Relaxed surfaces of Na8CdSb2O10 (P-1)

Miller indices refer to the conventional cell with roughly a = 5.7 Å, b = 8.8 Å, c = 6.0 Å, alpha = 106.0°, beta = 104.1°, gamma = 106.6°. A slab's termination, or an adsorbate's site, needn't be the most stable one. Unless it was free, the lattice is the bulk crystal's, which may come from another functional.

A (010) slab (2 Cd, 16 Na, 20 O and 4 Sb atoms), relaxed in r2SCAN:
42
Lattice="5.7156 0 0 -1.4566 5.7344 0 0 0 29.2351" pbc="T T F"
Na 2.968 2.47 7.228
O 4.326 4.101 7.601
Na 0.517 5.216 7.749
O 3.863 0.691 8.24
Na -0.217 2.347 8.604
O 1.798 3.682 8.838
Sb 3.372 4.933 9.075
O 0.699 0.352 9.504
Na 2.622 1.734 10.011
O 4.222 3.444 10.425
Cd 0.528 4.472 10.731
O 2.565 5.449 10.981
Na -0.148 1.433 11.402
O 1.791 2.845 11.902
Sb 3.399 3.98 12.282
O -0.717 5.172 12.575
Na 2.622 0.802 13.085
O 4.294 2.5 13.184
Na 0.668 3.531 13.755
O 2.581 4.794 13.877
Na -0.24 0.959 14.071
Na 4.499 4.775 15.164
O 1.678 0.941 15.358
Na 3.591 2.203 15.48
O -0.035 3.234 16.051
Na 1.637 4.933 16.15
O 4.976 0.563 16.66
Sb 0.86 1.754 16.953
O 2.468 2.89 17.333
Na 4.407 4.302 17.833
O 1.694 0.286 18.254
Cd 3.731 1.263 18.504
O 0.037 2.291 18.81
Na 1.637 4 19.224
O 3.56 5.383 19.731
Sb 0.887 0.801 20.16
O 2.461 2.053 20.397
Na 4.476 3.388 20.631
O 0.396 5.043 20.995
Na 3.742 0.518 21.486
O -0.067 1.634 21.634
Na 1.291 3.264 22.007

A (11-1) slab (3 Cd, 24 Na, 30 O and 6 Sb atoms), relaxed in r2SCAN:
63
Lattice="7.143 0 0 -0.2757 9.1361 0 0 0 26.2573" pbc="T T F"
Na 0.801 6.978 7.097
O 2.888 6.785 7.719
Na 2.79 4.452 7.869
Na 3.002 0.087 7.984
O 4.929 8.712 8.054
O 4.94 4.887 8.231
O 2.674 2.302 8.259
Sb 4.728 6.84 8.483
Na 4.967 2.183 8.581
O 6.736 6.782 8.904
Cd 6.827 4.526 9.39
Na 6.881 0.011 9.539
O 0 2.318 9.48
Sb 1.928 2.205 10.048
Na 1.817 6.927 9.956
O 1.884 0.235 10.142
O 1.809 4.336 10.267
O 4.183 6.875 10.294
Na 4.115 4.453 10.727
O 3.784 2.232 10.828
Na 3.766 9.102 10.985
Na 6.279 6.9 11.481
O 6.39 4.571 11.62
Na 6.088 2.21 11.653
O 1.233 2.468 12.079
O 5.788 9.076 12.096
O 1.281 6.517 12.185
Sb 1.132 4.555 12.321
Na 3.731 6.543 12.267
Na 0.952 9.031 12.417
O 3.046 4.502 12.933
Cd 3.27 2.195 13.129
O 3.219 9.024 13.324
Na 5.312 4.495 13.84
Sb 5.132 8.971 13.936
Na 2.533 6.983 13.99
O 4.984 7.009 14.072
O 5.307 1.921 14.178
O 0.476 4.449 14.161
Na 0.452 2.179 14.605
O -0.126 8.955 14.637
Na -0.014 6.625 14.776
Na 2.498 4.424 15.273
O 2.756 2.157 15.429
Na 2.149 9.073 15.531
O 4.731 0.053 15.99
O 2.082 6.651 15.963
O 4.656 4.155 16.116
Sb 4.612 2.185 16.209
Na 4.448 6.599 16.301
Na 6.802 4.379 16.719
O 6.54 2.072 16.777
Cd 6.58 8.999 16.867
O 6.671 6.744 17.354
Na 1.573 2.207 17.677
Sb 1.536 6.686 17.774
O 3.866 2.088 17.999
O 1.324 8.639 18.026
O 1.335 4.814 18.203
Na 3.538 4.302 18.274
Na 3.474 9.074 18.388
O 3.376 6.741 18.539
Na 5.463 6.548 19.16
